Relaxed structures: Fm-3m ThN(111) on Pmn21 Cu2HgSiS4(010)

4 cells of ThN(111) on 1 of Cu2HgSiS4(010), with [1-21] along [001]; the film is strained by +3.9% and −1.1% in the plane and −1.4% along its normal. The learned potential PET-MAD placed the film on the substrate, for up to three pairs of terminations. DFT then relaxed up to 6 Å on each side of the interface, with the rest of the substrate held and the rest of the film rigid, and the same atoms of each slab alone.

The interface (16 Cu, 8 Hg, 16 N, 32 S, 8 Si and 16 Th atoms), relaxed in r2SCAN+rVV10:
96
Lattice="6.249 0 0 0 7.58 0 0 0 50.4" pbc="T T F"
S 5.369 1.705 7.561
S 5.364 5.898 7.553
S 2.037 0.006 8.192
Cu 3.298 1.817 8.325
Cu 3.294 5.772 8.319
Si 6.166 0.009 8.563
Hg 6.185 3.809 8.739
S 2.499 3.794 8.955
Hg 3.177 0.004 10.65
S 5.726 0.001 10.687
Si 3.098 3.795 11.013
S 5.227 3.791 11.171
Cu 0.001 1.874 11.87
Cu 0.004 5.706 11.867
S 2.275 2.069 11.98
S 2.279 5.523 11.979
S 5.402 1.689 14.005
S 5.402 5.891 14.005
Cu 3.132 1.909 14.101
Cu 3.132 5.671 14.101
S 2.106 0 14.832
Si 6.225 0 15.03
Hg 0.042 3.79 15.213
S 2.578 3.79 15.283
S 5.702 0 17.111
Hg 3.166 0 17.181
Si 3.1 3.79 17.364
S 5.23 3.79 17.562
Cu 0.008 1.881 18.293
Cu 0.008 5.699 18.293
S 2.277 2.101 18.389
S 2.277 5.479 18.389
S 5.402 1.689 20.424
S 5.402 5.891 20.424
Cu 3.132 1.909 20.521
Cu 3.132 5.671 20.521
S 2.106 0 21.252
Si 6.225 0 21.449
Hg 0.042 3.79 21.633
S 2.578 3.79 21.702
S 5.702 0 23.531
Hg 3.166 0 23.6
Si 3.1 3.79 23.784
S 5.23 3.79 23.981
Cu 0.008 1.881 24.712
Cu 0.008 5.699 24.712
S 2.277 2.101 24.809
S 2.277 5.479 24.809
S 5.383 1.692 26.787
S 5.382 5.89 26.787
Cu 3.052 1.785 26.947
Cu 3.052 5.795 26.947
Si 6.233 0.001 27.75
S 2.109 0 28.005
S 2.977 3.79 28.189
Hg 5.683 3.791 28.41
S 5.351 0 29.719
Si 1.489 3.791 29.687
Hg 2.914 0 30.784
Cu 5.259 1.911 30.896
Cu 5.258 5.667 30.892
S 1.263 2.238 31.294
S 1.262 5.342 31.295
S 4.187 3.79 31.419
Th 0.146 0 33.158
Th 0.107 3.789 33.325
Th 3.251 1.903 33.351
Th 3.251 5.677 33.352
N 5.353 1.815 34.741
N 2.237 3.789 34.675
N 5.353 5.763 34.741
N 2.142 7.579 34.69
Th 1.175 1.887 36.17
Th 4.313 3.789 36.197
Th 1.175 5.69 36.17
Th 4.305 7.579 36.158
N 0.116 0 37.706
N 3.275 1.892 37.722
N 0.137 3.789 37.736
N 3.274 5.687 37.723
Th 2.221 0 39.15
Th 5.346 1.895 39.15
Th 2.221 3.79 39.15
Th 5.346 5.685 39.15
N 1.206 1.892 40.362
N 4.331 3.787 40.362
N 1.206 5.682 40.362
N 4.331 7.577 40.362
Th 0.003 0.018 42.244
Th 3.128 1.913 42.244
Th 0.003 3.808 42.244
Th 3.128 5.703 42.244
N 2.143 0.016 42.961
N 5.268 1.911 42.961
N 2.143 3.806 42.961
N 5.268 5.701 42.961

The slab of Pmn21 Cu2HgSiS4(010) alone (16 Cu, 8 Hg, 32 S and 8 Si atoms), relaxed in r2SCAN+rVV10:
64
Lattice="6.249 0 0 0 7.58 0 0 0 38.4" pbc="T T F"
S 5.364 5.898 7.348
S 5.369 1.705 7.356
S 2.037 0.006 7.987
Cu 3.298 1.817 8.12
Cu 3.294 5.772 8.114
Si 6.166 0.009 8.358
Hg 6.185 3.809 8.534
S 2.499 3.794 8.75
Hg 3.177 0.004 10.445
S 5.726 0.001 10.482
Si 3.098 3.795 10.808
S 5.227 3.791 10.966
Cu 0.001 1.874 11.665
Cu 0.004 5.706 11.662
S 2.275 2.069 11.775
S 2.279 5.523 11.774
S 5.402 1.689 13.8
S 5.402 5.891 13.8
Cu 3.132 1.909 13.897
Cu 3.132 5.671 13.897
S 2.106 0 14.628
Si 6.225 0 14.825
Hg 0.042 3.79 15.009
S 2.578 3.79 15.078
S 5.702 0 16.907
Hg 3.166 0 16.976
Si 3.1 3.79 17.16
S 5.23 3.79 17.357
Cu 0.008 1.881 18.088
Cu 0.008 5.699 18.088
S 2.277 2.101 18.185
S 2.277 5.479 18.185
S 5.402 1.689 20.22
S 5.402 5.891 20.22
Cu 3.132 1.909 20.316
Cu 3.132 5.671 20.316
S 2.106 0 21.047
Si 6.225 0 21.245
Hg 0.042 3.79 21.429
S 2.578 3.79 21.498
S 5.702 0 23.326
Hg 3.166 0 23.396
Si 3.1 3.79 23.579
S 5.23 3.79 23.777
Cu 0.008 1.881 24.508
Cu 0.008 5.699 24.508
S 2.277 2.101 24.605
S 2.277 5.479 24.605
S 5.404 1.72 26.634
S 5.404 5.859 26.634
Cu 3.13 1.909 26.745
Cu 3.129 5.668 26.745
S 2.1 7.579 27.456
Si 6.218 7.579 27.614
S 2.594 3.789 27.924
Hg 0.034 3.789 27.953
S 5.62 7.578 29.677
Hg 3.046 0 29.882
Si 3.038 3.789 30.038
Cu 0.17 1.98 30.311
Cu 0.17 5.596 30.309
S 5.172 3.788 30.406
S 2.252 2.102 31.067
S 2.252 5.477 31.066

The strained slab of Fm-3m ThN(111) alone (16 N and 16 Th atoms), relaxed in r2SCAN+rVV10:
32
Lattice="6.249 0 0 0 7.58 0 0 0 23.04" pbc="T T F"
Th 0.171 0 6.681
Th 3.294 1.899 6.679
Th 0.17 3.791 6.68
Th 3.296 5.686 6.68
N 2.201 0 8.043
N 5.327 1.895 8.041
N 2.202 3.792 8.042
N 5.328 5.689 8.043
Th 4.317 0.003 9.519
Th 1.195 1.898 9.518
Th 4.32 3.791 9.517
Th 1.194 5.686 9.519
N 0.146 0.001 11.055
N 3.271 1.897 11.054
N 0.147 3.792 11.054
N 3.271 5.688 11.055
Th 2.233 0.002 12.482
Th 5.357 1.897 12.482
Th 2.233 3.792 12.482
Th 5.357 5.686 12.482
N 1.218 1.894 13.694
N 4.343 3.789 13.694
N 1.218 5.684 13.694
N 4.343 7.579 13.694
Th 0.015 0.02 15.576
Th 3.139 1.915 15.576
Th 0.015 3.81 15.576
Th 3.139 5.705 15.576
N 2.155 0.017 16.293
N 5.279 1.913 16.293
N 2.155 3.808 16.293
N 5.279 5.702 16.293
